Relaxed structures: F-43m BeSe(110) on Fm-3m K2Se(110)

9 cells of BeSe(110) on 4 of K2Se(110), with [1-1-4] along [1-10]; the film is strained by −1.3% and −1.3% in the plane and +0.8% along its normal. The learned potential PET-MAD placed the film on the substrate, for up to three pairs of terminations. DFT then relaxed up to 6 Å on each side of the interface, with the rest of the substrate held and the rest of the film rigid, and the same atoms of each slab alone.

The interface (90 Be, 56 K and 118 Se atoms), relaxed in r2SCAN+rVV10:
264
Lattice="10.7991 0 0 0 15.2722 0 0 0 50.4" pbc="T T F"
K 2.695 1.771 7.377
K 8.095 1.771 7.377
K 2.695 5.866 7.374
K 8.095 5.866 7.374
K 2.695 9.407 7.377
K 8.095 9.407 7.377
K 2.695 13.502 7.374
K 8.095 13.502 7.374
Se 5.392 7.634 7.515
Se 10.792 7.634 7.515
Se 5.392 15.27 7.515
Se 10.792 15.27 7.515
Se 2.693 3.818 9.972
Se 8.092 3.818 9.972
Se 2.693 11.454 9.972
Se 8.092 11.454 9.972
K 5.395 1.921 10.087
K 10.795 1.921 10.087
K 5.396 5.715 10.091
K 10.796 5.715 10.091
K 5.395 9.557 10.087
K 10.795 9.557 10.087
K 5.396 13.352 10.091
K 10.796 13.352 10.091
Se 0 0 12.738
Se 5.4 0 12.738
K 2.7 1.909 12.738
K 8.099 1.909 12.738
K 2.7 5.727 12.738
K 8.099 5.727 12.738
Se 0 7.636 12.738
Se 5.4 7.636 12.738
K 2.7 9.545 12.738
K 8.099 9.545 12.738
K 2.7 13.363 12.738
K 8.099 13.363 12.738
K 0 1.909 15.438
K 5.4 1.909 15.438
Se 2.7 3.818 15.438
Se 8.099 3.818 15.438
K 0 5.727 15.438
K 5.4 5.727 15.438
K 0 9.545 15.438
K 5.4 9.545 15.438
Se 2.7 11.454 15.438
Se 8.099 11.454 15.438
K 0 13.363 15.438
K 5.4 13.363 15.438
Se 0 0 18.138
Se 5.4 0 18.138
K 2.7 1.909 18.138
K 8.099 1.909 18.138
K 2.7 5.727 18.138
K 8.099 5.727 18.138
Se 0 7.636 18.138
Se 5.4 7.636 18.138
K 2.7 9.545 18.138
K 8.099 9.545 18.138
K 2.7 13.363 18.138
K 8.099 13.363 18.138
K 5.514 13.284 20.638
K 5.492 2.012 20.672
K 5.311 5.696 20.723
K 5.304 9.598 20.689
Se 8.139 11.365 20.839
Se 2.671 11.481 20.844
K 0.037 13.297 20.792
K 0.114 1.885 20.867
Se 2.665 3.821 20.924
Se 8.184 3.846 20.88
K 10.721 5.748 20.914
K 10.736 9.503 20.966
Se 6.015 0.019 22.969
Se 4.962 7.689 23.151
K 2.373 5.989 23.42
Se 0.642 15.102 23.417
K 7.549 5.772 23.453
K 7.553 9.432 23.518
K 3.404 13.472 23.517
K 8.495 1.871 23.644
K 2.499 9.728 23.582
K 8.289 13.193 23.57
K 3.424 1.89 23.801
Se 10.346 7.753 23.991
Be 0.36 15.151 25.495
Be 9.561 8.037 26.052
Se 0.259 1.919 26.264
Se 6.431 3.389 26.274
Se 8.83 10.211 26.314
Se 4.064 11.838 26.304
Se 9.87 13.616 26.333
Se 5.146 0.007 26.394
Se 1.681 5.104 26.365
Se 7.652 6.813 26.375
Se 2.856 8.478 26.423
Be 10.354 11.591 26.816
Be 6.718 1.343 26.899
Be 1.917 3.073 26.939
Be 7.964 4.793 26.912
Be 3.252 6.453 26.908
Be 4.451 9.803 26.87
Be 5.561 13.257 26.91
Se 10.656 7.658 28.142
Be 10.086 2.119 28.245
Be 5.284 3.788 28.226
Be 0.49 5.574 28.237
Be 6.568 7.201 28.239
Be 1.659 8.889 28.246
Be 7.745 10.582 28.21
Se 1.085 11.043 28.248
Be 2.865 12.373 28.232
Se 2.21 14.432 28.161
Be 4.021 0.321 28.295
Se 8.269 0.851 28.297
Se 3.479 2.501 28.289
Se 9.491 4.253 28.317
Se 4.745 5.919 28.32
Se 5.936 9.315 28.313
Se 7.086 12.714 28.312
Be 8.895 14.007 28.26
Be 9.527 8.052 30.045
Be 1.139 14.813 30.038
Be 7.075 1.258 30.142
Se 0.48 1.682 30.087
Be 2.276 2.966 30.13
Se 6.475 3.385 30.088
Be 8.287 4.672 30.139
Se 1.674 5.098 30.091
Be 3.49 6.36 30.134
Se 7.701 6.793 30.114
Se 2.873 8.485 30.099
Be 4.689 9.753 30.128
Se 8.894 10.177 30.09
Be 10.694 11.457 30.111
Se 4.065 11.871 30.083
Be 5.874 13.135 30.142
Se 10.083 13.581 30.1
Se 5.273 15.261 30.121
Be 4.096 0.415 31.935
Se 8.286 0.844 31.935
Be 10.096 2.112 31.935
Se 3.486 2.541 31.935
Be 5.296 3.809 31.935
Se 9.485 4.238 31.935
Be 0.496 5.506 31.935
Se 4.686 5.935 31.935
Be 6.496 7.203 31.935
Se 10.685 7.632 31.935
Be 1.696 8.9 31.935
Se 5.886 9.329 31.935
Be 7.696 10.597 31.935
Se 1.086 11.026 31.935
Be 2.896 12.294 31.935
Se 7.086 12.723 31.935
Be 8.896 13.991 31.935
Se 2.286 14.42 31.935
Be 7.096 1.264 33.771
Se 0.486 1.693 33.771
Be 2.296 2.961 33.771
Se 6.486 3.39 33.771
Be 8.296 4.658 33.771
Se 1.686 5.087 33.771
Be 3.496 6.355 33.771
Se 7.686 6.783 33.771
Be 9.496 8.052 33.771
Se 2.886 8.48 33.771
Be 4.696 9.748 33.771
Se 8.886 10.177 33.771
Be 10.696 11.445 33.771
Se 4.086 11.874 33.771
Be 5.896 13.142 33.771
Se 10.085 13.571 33.771
Be 1.096 14.839 33.771
Se 5.286 15.268 33.771
Be 4.096 0.415 35.608
Se 8.286 0.844 35.607
Be 10.096 2.112 35.608
Se 3.486 2.541 35.607
Be 5.296 3.809 35.608
Se 9.485 4.238 35.607
Be 0.496 5.506 35.608
Se 4.686 5.935 35.607
Be 6.496 7.203 35.608
Se 10.685 7.632 35.607
Be 1.696 8.9 35.608
Se 5.886 9.329 35.607
Be 7.696 10.597 35.608
Se 1.086 11.026 35.607
Be 2.896 12.294 35.608
Se 7.086 12.723 35.607
Be 8.896 13.991 35.608
Se 2.286 14.42 35.607
Be 7.096 1.264 37.444
Se 0.486 1.693 37.444
Be 2.296 2.961 37.444
Se 6.486 3.39 37.444
Be 8.296 4.658 37.444
Se 1.686 5.087 37.444
Be 3.496 6.355 37.444
Se 7.686 6.783 37.444
Be 9.496 8.052 37.444
Se 2.886 8.48 37.444
Be 4.696 9.748 37.444
Se 8.886 10.177 37.444
Be 10.696 11.445 37.444
Se 4.086 11.874 37.444
Be 5.896 13.142 37.444
Se 10.085 13.571 37.444
Be 1.096 14.839 37.444
Se 5.286 15.268 37.444
Be 4.089 0.418 39.253
Se 8.277 0.847 39.28
Be 10.089 2.115 39.253
Se 3.477 2.544 39.28
Be 5.289 3.812 39.253
Se 9.476 4.241 39.28
Be 0.49 5.509 39.253
Se 4.677 5.938 39.28
Be 6.489 7.206 39.253
Se 10.676 7.635 39.28
Be 1.69 8.903 39.253
Se 5.877 9.331 39.28
Be 7.689 10.6 39.253
Se 1.077 11.028 39.28
Be 2.889 12.297 39.253
Se 7.077 12.725 39.28
Be 8.889 13.994 39.253
Se 2.277 14.422 39.28
Se 0.488 1.693 41.09
Se 6.487 3.39 41.09
Se 1.687 5.087 41.09
Se 7.687 6.784 41.09
Se 2.887 8.481 41.09
Se 8.887 10.178 41.09
Se 4.087 11.875 41.09
Se 10.087 13.572 41.09
Se 5.287 15.269 41.09
Be 7.105 1.263 41.162
Be 2.305 2.96 41.162
Be 8.305 4.657 41.162
Be 3.505 6.354 41.162
Be 9.505 8.051 41.162
Be 4.705 9.748 41.162
Be 10.705 11.444 41.162
Be 5.905 13.141 41.162
Be 1.105 14.838 41.162
Be 3.744 0.54 42.505
Be 9.744 2.237 42.505
Be 4.944 3.934 42.505
Be 0.144 5.631 42.505
Be 6.144 7.328 42.505
Be 1.344 9.025 42.505
Be 7.344 10.722 42.505
Be 2.544 12.419 42.505
Be 8.544 14.116 42.505
Se 8.196 0.876 43.063
Se 3.396 2.573 43.063
Se 9.396 4.27 43.063
Se 4.596 5.967 43.063
Se 10.595 7.663 43.063
Se 5.796 9.36 43.063
Se 0.996 11.057 43.063
Se 6.996 12.754 43.063
Se 2.196 14.451 43.063

The strained slab of F-43m BeSe(110) alone (90 Be and 90 Se atoms), relaxed in r2SCAN+rVV10:
180
Lattice="10.7991 0 0 0 15.2722 0 0 0 30.24" pbc="T T F"
Se 5.206 0.022 6.738
Se 0.406 1.719 6.738
Se 6.406 3.416 6.738
Se 1.606 5.113 6.737
Se 7.605 6.81 6.737
Se 2.805 8.507 6.737
Se 8.805 10.204 6.738
Se 4.006 11.9 6.738
Se 10.005 13.597 6.738
Be 6.763 1.38 7.289
Be 1.963 3.078 7.289
Be 7.963 4.774 7.289
Be 3.163 6.471 7.289
Be 9.163 8.168 7.289
Be 4.363 9.865 7.289
Be 10.362 11.562 7.29
Be 5.563 13.259 7.289
Be 0.763 14.956 7.289
Be 4.105 0.411 8.636
Be 10.104 2.108 8.636
Be 5.305 3.805 8.636
Be 0.505 5.502 8.636
Be 6.504 7.199 8.636
Be 1.705 8.896 8.636
Be 7.704 10.593 8.636
Be 2.905 12.29 8.636
Be 8.904 13.987 8.636
Se 8.289 0.841 8.715
Se 3.489 2.538 8.715
Se 9.489 4.235 8.715
Se 4.689 5.932 8.715
Se 10.688 7.629 8.715
Se 5.889 9.326 8.715
Se 1.089 11.023 8.715
Se 7.089 12.719 8.715
Se 2.289 14.417 8.715
Se 0.476 1.694 10.524
Se 6.476 3.391 10.523
Se 1.676 5.088 10.523
Se 7.675 6.785 10.523
Se 2.876 8.482 10.523
Se 8.875 10.179 10.524
Se 4.076 11.876 10.524
Se 10.075 13.573 10.524
Se 5.276 15.27 10.523
Be 7.091 1.265 10.554
Be 2.292 2.962 10.554
Be 8.291 4.659 10.554
Be 3.491 6.355 10.554
Be 9.491 8.052 10.554
Be 4.691 9.749 10.554
Be 10.691 11.446 10.554
Be 5.891 13.143 10.554
Be 1.091 14.84 10.554
Be 4.098 0.413 12.366
Se 8.287 0.842 12.366
Be 10.097 2.11 12.366
Se 3.488 2.539 12.366
Be 5.298 3.807 12.366
Se 9.487 4.236 12.366
Be 0.498 5.504 12.366
Se 4.687 5.933 12.366
Be 6.497 7.201 12.366
Se 10.687 7.629 12.366
Be 1.698 8.898 12.366
Se 5.887 9.326 12.366
Be 7.697 10.595 12.366
Se 1.088 11.023 12.366
Be 2.898 12.291 12.366
Se 7.087 12.72 12.366
Be 8.897 13.988 12.366
Se 2.288 14.417 12.366
Be 7.098 1.261 14.203
Se 0.488 1.69 14.203
Be 2.298 2.958 14.203
Se 6.487 3.387 14.203
Be 8.297 4.655 14.203
Se 1.688 5.084 14.203
Be 3.498 6.352 14.203
Se 7.687 6.781 14.203
Be 9.497 8.049 14.203
Se 2.888 8.478 14.203
Be 4.698 9.746 14.203
Se 8.887 10.175 14.203
Be 10.697 11.443 14.203
Se 4.088 11.872 14.203
Be 5.898 13.14 14.203
Se 10.087 13.569 14.203
Be 1.098 14.837 14.203
Se 5.287 15.266 14.203
Be 4.098 0.413 16.039
Se 8.287 0.842 16.039
Be 10.097 2.11 16.039
Se 3.488 2.539 16.039
Be 5.298 3.807 16.039
Se 9.487 4.236 16.039
Be 0.498 5.504 16.039
Se 4.687 5.933 16.039
Be 6.497 7.201 16.039
Se 10.687 7.629 16.039
Be 1.698 8.898 16.039
Se 5.887 9.326 16.039
Be 7.697 10.595 16.039
Se 1.088 11.023 16.039
Be 2.898 12.291 16.039
Se 7.087 12.72 16.039
Be 8.897 13.988 16.039
Se 2.288 14.417 16.039
Be 7.098 1.261 17.876
Se 0.488 1.69 17.875
Be 2.298 2.958 17.876
Se 6.487 3.387 17.875
Be 8.297 4.655 17.876
Se 1.688 5.084 17.875
Be 3.498 6.352 17.876
Se 7.687 6.781 17.875
Be 9.497 8.049 17.876
Se 2.888 8.478 17.875
Be 4.698 9.746 17.876
Se 8.887 10.175 17.875
Be 10.697 11.443 17.876
Se 4.088 11.872 17.875
Be 5.898 13.14 17.876
Se 10.087 13.569 17.875
Be 1.098 14.837 17.876
Se 5.287 15.266 17.875
Be 4.091 0.416 19.685
Se 8.278 0.844 19.711
Be 10.091 2.113 19.685
Se 3.478 2.541 19.711
Be 5.291 3.81 19.685
Se 9.478 4.238 19.711
Be 0.491 5.507 19.685
Se 4.678 5.935 19.711
Be 6.491 7.204 19.685
Se 10.678 7.632 19.711
Be 1.691 8.901 19.685
Se 5.878 9.329 19.711
Be 7.691 10.598 19.685
Se 1.079 11.026 19.711
Be 2.891 12.294 19.685
Se 7.078 12.723 19.711
Be 8.891 13.991 19.685
Se 2.279 14.42 19.711
Se 0.489 1.691 21.522
Se 6.489 3.388 21.522
Se 1.689 5.085 21.522
Se 7.689 6.782 21.522
Se 2.889 8.479 21.522
Se 8.888 10.175 21.522
Se 4.089 11.872 21.522
Se 10.088 13.569 21.522
Se 5.289 15.266 21.522
Be 7.107 1.261 21.594
Be 2.307 2.958 21.594
Be 8.306 4.654 21.594
Be 3.507 6.351 21.594
Be 9.506 8.048 21.594
Be 4.707 9.745 21.594
Be 10.706 11.442 21.594
Be 5.907 13.139 21.594
Be 1.107 14.836 21.594
Be 3.746 0.538 22.936
Be 9.745 2.235 22.936
Be 4.946 3.932 22.936
Be 0.146 5.629 22.936
Be 6.146 7.326 22.936
Be 1.346 9.023 22.936
Be 7.345 10.72 22.936
Be 2.546 12.416 22.936
Be 8.545 14.113 22.936
Se 8.197 0.873 23.494
Se 3.398 2.57 23.494
Se 9.397 4.267 23.494
Se 4.598 5.964 23.494
Se 10.597 7.661 23.494
Se 5.797 9.358 23.494
Se 0.998 11.055 23.494
Se 6.997 12.752 23.494
Se 2.198 14.449 23.494
